Relaxed surfaces of CsSc3O5 (Cmcm)

Miller indices refer to the conventional cell with roughly a = 4.2 Å, b = 20.9 Å, c = 6.4 Å. A slab's termination, or an adsorbate's site, needn't be the most stable one. Unless it was free, the lattice is the bulk crystal's, which may come from another functional.

A (010) slab (2 Cs, 10 O and 6 Sc atoms), relaxed in r2SCAN:
18
Lattice="4.1674 0 0 0 6.4028 0 0 0 25.8058" pbc="T T F"
Cs 0 4.802 8.35
O 2.084 3.274 9.865
O 2.084 6.33 9.865
Sc 2.084 1.601 10.881
Sc 2.084 4.802 11.098
O 0 1.601 11.519
O 0 4.802 11.543
Sc 0 0 12.903
O 2.084 0 12.903
Sc 0 3.201 12.903
O 2.084 3.201 12.903
O 0 1.601 14.263
O 0 4.802 14.286
Sc 2.084 1.601 14.707
Sc 2.084 4.802 14.925
O 2.084 0.073 15.941
O 2.084 3.129 15.941
Cs 0 1.601 17.456

A (100) slab (10 Cs, 50 O and 30 Sc atoms), relaxed in r2SCAN:
90
Lattice="6.4028 0 0 0 20.938 0 0 0 24.7149" pbc="T T F"
Cs 1.601 4.225 7.734
Cs 4.802 16.713 7.734
O 3.218 7.652 7.946
O 6.386 7.652 7.946
O 0.016 13.286 7.946
O 3.185 13.286 7.946
O 1.601 1.348 8.241
Sc 4.802 8.758 8.206
O 0 10.469 8.222
O 3.201 10.469 8.222
Sc 1.601 12.18 8.206
O 4.802 19.59 8.241
Sc 0 0 8.261
Sc 3.201 0 8.261
O 4.802 1.327 8.278
Sc 1.601 8.671 8.275
Sc 4.802 12.267 8.275
O 1.601 19.611 8.278
Cs 4.802 5.679 10.036
Cs 1.601 15.259 10.036
Sc 4.802 1.964 10.244
O 0.034 3.091 10.218
O 3.168 3.091 10.218
O 3.235 17.847 10.218
O 6.369 17.847 10.218
Sc 1.601 18.974 10.244
O 0 0 10.283
O 3.201 0 10.283
Sc 1.601 1.874 10.257
O 1.601 9.087 10.299
O 4.802 9.088 10.267
Sc 0 10.469 10.306
Sc 3.201 10.469 10.306
O 1.601 11.85 10.267
O 4.802 11.851 10.299
Sc 4.802 19.064 10.257
Sc 0 0 12.357
Sc 3.201 0 12.357
O 1.601 1.382 12.357
O 4.802 1.375 12.357
Cs 1.601 4.641 12.357
O 3.228 7.397 12.357
O 6.376 7.397 12.357
Sc 1.601 8.462 12.357
Sc 4.802 8.535 12.357
O 0 10.469 12.357
O 3.201 10.469 12.357
Sc 1.601 12.403 12.357
Sc 4.802 12.476 12.357
O 0.027 13.541 12.357
O 3.175 13.541 12.357
Cs 4.802 16.297 12.357
O 1.601 19.563 12.357
O 4.802 19.556 12.357
O 0 0 14.432
O 3.201 0 14.432
O 1.601 9.087 14.416
O 4.802 9.088 14.448
Sc 0 10.469 14.409
Sc 3.201 10.469 14.409
O 1.601 11.85 14.448
O 4.802 11.851 14.416
Sc 1.601 1.874 14.458
Sc 4.802 1.964 14.471
O 0.034 3.091 14.497
O 3.168 3.091 14.497
O 3.235 17.847 14.497
O 6.369 17.847 14.497
Sc 1.601 18.974 14.471
Sc 4.802 19.064 14.458
Cs 4.802 5.679 14.679
Cs 1.601 15.259 14.679
O 4.802 1.327 16.437
Sc 1.601 8.671 16.44
Sc 4.802 12.267 16.44
O 1.601 19.611 16.437
Sc 0 0 16.454
Sc 3.201 0 16.454
O 1.601 1.348 16.474
Sc 4.802 8.758 16.509
O 0 10.469 16.492
O 3.201 10.469 16.492
Sc 1.601 12.18 16.509
O 4.802 19.59 16.474
O 3.218 7.652 16.769
O 6.386 7.652 16.769
O 0.016 13.286 16.769
O 3.185 13.286 16.769
Cs 1.601 4.225 16.981
Cs 4.802 16.713 16.981

A (031) slab (10 Cs, 50 O and 30 Sc atoms), relaxed in r2SCAN:
90
Lattice="4.1674 0 0 0 28.4141 0 0 0 26.5215" pbc="T T F"
Cs 0 8.998 8.036
O 2.084 27.669 8.109
O 0 13.409 8.171
O 2.084 10.883 8.496
O 0 25.178 8.548
Sc 0 27.015 8.495
Sc 2.084 1.153 8.599
O 0 1.422 8.606
O 2.084 3.335 8.65
Sc 0 3.693 8.617
Sc 2.084 12.718 8.625
Sc 0 15.303 8.61
O 2.084 15.585 8.645
Cs 0 22.311 8.574
O 0 17.495 8.674
Sc 2.084 17.844 8.651
O 0 5.596 8.815
O 2.084 19.762 8.844
Cs 2.084 25.14 10.54
O 0 27.42 10.494
O 2.084 1.356 10.61
O 2.084 13.181 10.597
O 0 15.51 10.635
O 0 3.521 10.737
Sc 0 5.976 10.716
O 2.084 17.671 10.755
Sc 2.084 20.092 10.768
Sc 0 0.856 10.941
Sc 2.084 3.451 10.873
Sc 2.084 15.061 10.935
Sc 0 17.594 10.938
O 2.084 22.011 11.134
O 2.084 5.521 11.152
O 0 7.872 11.237
O 0 19.675 11.155
Cs 2.084 10.137 11.297
O 0 1.195 12.894
O 2.084 3.466 12.937
O 2.084 15.361 12.893
Cs 0 13 12.983
O 0 17.657 12.986
Sc 2.084 22.31 13.05
Sc 0 8.017 13.174
Sc 0 3.084 13.348
O 0 5.55 13.261
Sc 2.084 5.55 13.261
Sc 0 19.757 13.261
O 2.084 19.757 13.261
Sc 2.084 17.205 13.472
O 0 21.858 13.535
Cs 0 26.515 13.538
O 2.084 7.634 13.584
O 0 9.906 13.628
O 2.084 24.154 13.629
Cs 2.084 0.964 15.225
O 0 3.229 15.285
O 2.084 5.58 15.369
O 2.084 17.503 15.387
O 0 19.839 15.366
Sc 2.084 7.649 15.648
Sc 0 10.244 15.58
Sc 0 21.92 15.584
Sc 2.084 24.454 15.586
Sc 0 5.125 15.806
O 0 7.579 15.785
Sc 2.084 19.422 15.753
O 2.084 21.844 15.767
O 2.084 9.744 15.912
O 0 24.005 15.886
O 2.084 26.334 15.924
O 0 12.094 16.027
Cs 2.084 14.375 15.982
O 0 5.505 17.706
O 2.084 19.753 17.677
O 0 22.019 17.848
Sc 0 7.407 17.904
O 2.084 7.766 17.872
O 0 9.679 17.915
Sc 2.084 9.947 17.923
Cs 0 17.203 17.948
Sc 2.084 21.671 17.871
O 2.084 23.93 17.877
Sc 0 24.211 17.912
Sc 2.084 26.797 17.896
O 2.084 0.217 18.025
Sc 0 12.5 18.026
O 0 14.337 17.974
O 2.084 11.846 18.413
O 0 26.106 18.35
Cs 0 2.102 18.485

A (110) slab (6 Cs, 30 O and 18 Sc atoms), relaxed in r2SCAN:
54
Lattice="6.4028 0 0 0 10.6743 0 0 0 28.6418" pbc="T T F"
O 0.04 2.675 8.102
O 3.325 1.043 8.339
Sc 1.84 2.349 8.729
Cs 3.526 6.959 8.688
Sc 4.697 2.437 8.887
O 3.207 3.749 8.971
O 1.688 9.304 10.043
O 4.864 9.304 10.037
Sc 3.275 10.601 10.097
Sc 0.074 10.507 10.297
O 1.595 1.331 10.474
O 4.942 1.317 10.548
Cs 1.491 4.733 11.241
O 3.267 7.245 11.653
O 0.055 7.264 11.738
Sc 1.666 8.362 11.933
Sc 4.864 8.382 11.913
O 0.09 10.213 12.271
O 3.257 10.318 12.267
Sc 1.671 1.409 12.617
Sc 4.848 1.498 12.663
O 3.224 2.592 12.837
O 0.085 2.566 12.863
Cs 4.761 5.235 13.391
O 1.682 8.522 14.075
O 4.851 8.514 14.063
Sc 0.066 9.84 14.348
Sc 3.267 9.882 14.293
O 1.649 0.533 14.579
O 4.883 0.525 14.567
Cs 1.56 3.813 15.251
O 0.023 6.455 15.805
O 3.286 6.481 15.779
Sc 1.647 7.549 15.979
Sc 4.872 7.638 16.024
O 0.056 9.404 16.375
O 3.291 9.508 16.371
Sc 1.662 0.665 16.729
Sc 4.868 0.686 16.708
O 3.257 1.783 16.903
O 0.066 1.802 16.989
Cs 4.692 4.314 17.401
O 1.74 7.73 18.094
O 4.797 7.716 18.168
Sc 3.275 9.215 18.344
Sc 0.073 9.121 18.545
O 1.662 10.417 18.604
O 4.889 10.418 18.598
O 0.006 5.299 19.671
Sc 1.496 6.61 19.755
Sc 5.042 6.698 19.913
Cs 0.325 2.088 19.954
O 0.124 8.004 20.303
O 3.241 6.372 20.54

A (110) slab (6 Cs, 30 O and 18 Sc atoms), relaxed in r2SCAN with the first 18 atoms held:
54
Lattice="6.4028 0 0 0 10.6743 0 0 0 28.1126" pbc="T T F"
O 3.231 7.281 12.277
O 6.373 7.281 12.277
Sc 1.601 8.35 12.49
Sc 4.802 8.443 12.509
O 0 10.268 12.872
O 3.201 10.268 12.872
Sc 1.601 1.418 13.235
Sc 4.802 1.511 13.253
O 0.03 2.58 13.466
O 3.171 2.58 13.466
Cs 4.802 5.239 13.995
O 1.601 8.518 14.648
O 4.802 8.518 14.648
Sc 0 9.861 14.915
Sc 3.201 9.861 14.915
O 1.601 0.529 15.183
O 4.802 0.529 15.183
Cs 1.601 3.809 15.835
O 3.234 8.396 7.944
O 6.37 8.396 7.944
Cs 4.802 5.783 8.087
Sc 1.601 9.277 8.492
Sc 4.802 9.416 8.473
O 3.205 0.406 8.8
O 6.4 0.406 8.8
O 0.003 3.192 8.959
O 3.198 3.192 8.959
Sc 1.601 2.052 9.077
Sc 4.802 2.095 9.176
O 4.802 9.362 10.545
O 1.601 9.333 10.56
Sc 0.004 10.67 10.846
Sc 3.198 10.67 10.846
O 1.601 1.372 11.051
O 4.802 1.365 11.094
Cs 1.601 4.771 11.373
O 3.241 6.421 16.386
O 6.364 6.421 16.386
Sc 1.601 7.497 16.586
Sc 4.802 7.609 16.587
O 0.003 9.467 16.949
O 3.198 9.467 16.949
Sc 1.601 0.591 17.317
Sc 4.802 0.718 17.402
O 0.05 1.786 17.659
O 3.152 1.786 17.659
Cs 4.802 4.638 18.27
O 1.601 7.741 18.646
O 4.802 7.72 18.672
Sc 3.207 9.027 18.916
Sc 6.397 9.027 18.916
O 1.601 10.343 19.219
O 4.802 10.352 19.195
Cs 1.601 2.177 20.214

A (041) slab (12 Cs, 60 O and 36 Sc atoms), relaxed in r2SCAN with the first 42 atoms held:
108
Lattice="8.3349 0 0 -2.0837 16.5403 0 0 0 28.5377" pbc="T T F"
Cs 0 6.701 12.243
Cs 4.167 6.701 12.243
Sc 2.084 2.477 12.351
Sc 6.251 2.477 12.351
O 2.084 4.429 12.539
O 6.251 4.429 12.539
O 0 2.106 12.805
O 4.167 2.106 12.805
Sc 0 0 12.852
O 2.084 0 12.852
Sc 4.167 0 12.852
O 6.251 0 12.852
O 2.084 14.434 12.899
O 6.251 14.434 12.899
O 0 12.111 13.164
O 4.167 12.111 13.164
Sc 0 14.064 13.352
Sc 4.167 14.064 13.352
Cs 2.084 9.84 13.461
Cs 6.251 9.84 13.461
Sc 2.084 4.895 14.451
Sc 6.251 4.895 14.451
O 2.084 6.861 14.528
O 6.251 6.861 14.528
O 0 4.584 14.832
O 4.167 4.584 14.832
O 0 0.373 14.925
O 4.167 0.373 14.925
Sc 0 2.479 14.878
O 2.084 2.479 14.878
Sc 4.167 2.479 14.878
O 6.251 2.479 14.878
O 0 14.636 15.228
O 4.167 14.636 15.228
Sc 2.084 0.062 15.305
Sc 6.251 0.062 15.305
Cs 0 11.658 16.295
Cs 4.167 11.658 16.295
Sc 2.084 7.434 16.404
Sc 6.251 7.434 16.404
O 2.084 9.386 16.592
O 6.251 9.386 16.592
Cs 0 1.401 8.018
O -0.083 15.857 8.522
O 4.251 15.857 8.522
Sc -0.002 13.954 8.599
Sc 4.17 13.953 8.599
O 2.084 9.512 8.718
O 6.251 9.511 8.714
O 2.084 13.626 8.676
O 6.251 13.605 8.661
Sc 2.083 11.448 8.919
Sc 6.252 11.45 8.921
O 0.001 11.718 8.897
O 4.166 11.716 8.897
Cs 2.102 5.2 9.253
Cs 6.233 5.198 9.255
Sc -0.002 8.918 9.26
Sc 4.17 8.926 9.262
O 0 7.073 9.372
O 4.168 7.08 9.379
Sc 2.125 0.008 10.357
Sc 6.21 0.008 10.357
O 2.012 1.925 10.477
O 6.322 1.925 10.477
O 0.003 14.056 10.733
O 4.164 14.055 10.733
O 2.084 16.131 10.789
O 6.251 16.145 10.781
O 2.083 11.94 10.892
O 6.251 11.951 10.89
Sc 2.084 14.049 10.879
Sc 6.251 14.084 10.868
O -0.004 9.647 11.141
O 4.171 9.649 11.143
Sc -0.005 11.565 11.256
Sc 4.173 11.567 11.256
O 0 7.028 16.819
O 4.168 7.017 16.822
O 0 2.858 16.948
Sc 0 4.946 16.874
Sc 4.167 4.921 16.885
O 4.167 2.847 16.958
O 2.081 4.921 16.986
O 6.254 4.92 16.986
O 2.13 0.529 17.221
O 6.206 0.529 17.221
Sc 2.051 2.45 17.391
Sc 6.283 2.449 17.391
Cs 2.083 14.623 17.574
Cs 6.251 14.735 17.742
O 2.084 11.861 18.274
O 6.25 11.872 18.265
Sc 2.085 10.053 18.52
Sc 6.25 10.064 18.518
O 6.253 7.248 18.839
O 2.082 7.251 18.839
Sc -0.001 7.549 18.78
Sc 4.169 7.544 18.779
O 0 5.359 19.04
O -0.001 9.468 19.015
O 4.169 9.467 19.015
Sc 2.081 5.066 19.129
Sc 6.254 5.065 19.129
O 4.167 5.371 19.058
O 2.154 3.149 19.225
O 6.18 3.147 19.225
Cs 4.167 1.347 20.075

A (152) slab (10 Cs, 50 O and 30 Sc atoms), relaxed in r2SCAN with the first 30 atoms held:
90
Lattice="10.5103 0 0 -2.2481 12.2427 0 0 0 27.2348" pbc="T T F"
Cs 0.975 3.372 11.719
O -0.018 6.361 12.018
O 5.273 6.336 12.059
O 0.677 11.439 12.156
O 5.932 11.439 12.156
Sc 1.652 9.61 12.532
Sc 6.908 9.61 12.532
O 2.628 7.781 12.908
O 7.883 7.782 12.908
O 0.28 0.642 13.005
O 5.571 0.617 13.045
Cs 4.578 3.606 13.345
Sc 4.28 11.201 13.496
Sc -0.975 11.282 13.546
O 0 8.952 13.617
O 5.255 8.952 13.617
Sc 0.975 6.622 13.689
Sc 6.23 6.703 13.738
Cs 8.181 2.056 13.89
O 1.969 5.02 14.23
O 7.187 5.044 14.189
O 2.628 10.123 14.327
O 7.883 10.123 14.327
Sc 3.603 8.294 14.703
Sc 8.858 8.294 14.703
O -0.677 6.465 15.078
O 4.578 6.466 15.079
O 0.018 11.544 15.216
O 5.237 11.569 15.176
Cs 1.273 2.29 15.516
O 1.441 1.237 7.587
Sc 0.12 0.006 8.299
O -1.558 10.39 8.601
O 4.082 10.259 8.664
O 7.084 3.417 8.894
Cs 0.699 6.405 9.019
Sc 2.734 1.102 9.056
Cs 4.741 4.728 9.131
O 6.606 12.156 9.305
O 1.35 11.574 9.432
Sc 2.541 9.609 9.51
Sc 7.654 1.8 9.567
Sc 7.676 9.195 9.582
O 8.656 7.624 9.9
O 3.168 7.733 9.869
O 1.026 0.435 10.066
O 6.243 0.578 10.224
Sc 4.989 11.051 10.173
Sc -0.277 10.819 10.357
O 3.595 2.04 10.554
O 0.671 9.056 10.725
O 5.972 9.107 10.684
O 8.968 2.118 11.049
Cs 7.907 5.004 11.161
Sc 4.584 0.412 11.317
Sc 9.765 0.37 11.342
O 8.534 10.1 11.363
O 3.312 10.237 11.385
Sc 4.25 7.931 11.474
Sc -0.947 8.01 11.635
Sc 0.948 9.86 15.696
Sc 6.224 10.006 15.687
Sc 8.258 5.209 15.826
O 1.958 7.66 15.876
O 7.209 7.851 15.87
Cs 4.856 0.669 16.038
Sc 2.901 5.349 15.985
O 9.058 3.503 16.286
O 3.872 3.652 16.532
O 4.576 8.86 16.509
O -0.72 8.771 16.564
Sc 5.512 7.098 16.894
O 1.215 5.033 17.064
O 6.507 5.253 17.109
Sc 0.288 6.853 17.085
O 1.962 10.211 17.303
O 7.247 10.337 17.381
Sc 8.063 8.65 17.635
Sc 2.729 8.447 17.735
Sc -0.231 3.897 17.809
O 3.931 6.245 17.786
Cs 8.272 0.818 18.01
Sc 4.839 4.46 18.044
O 9.16 5.778 17.966
O 0.17 2.176 18.437
Cs -0.631 11.913 18.396
O 6.772 7.502 18.638
O 1.216 7.685 18.565
Sc 7.364 5.64 18.902
O 6.126 4.288 19.531
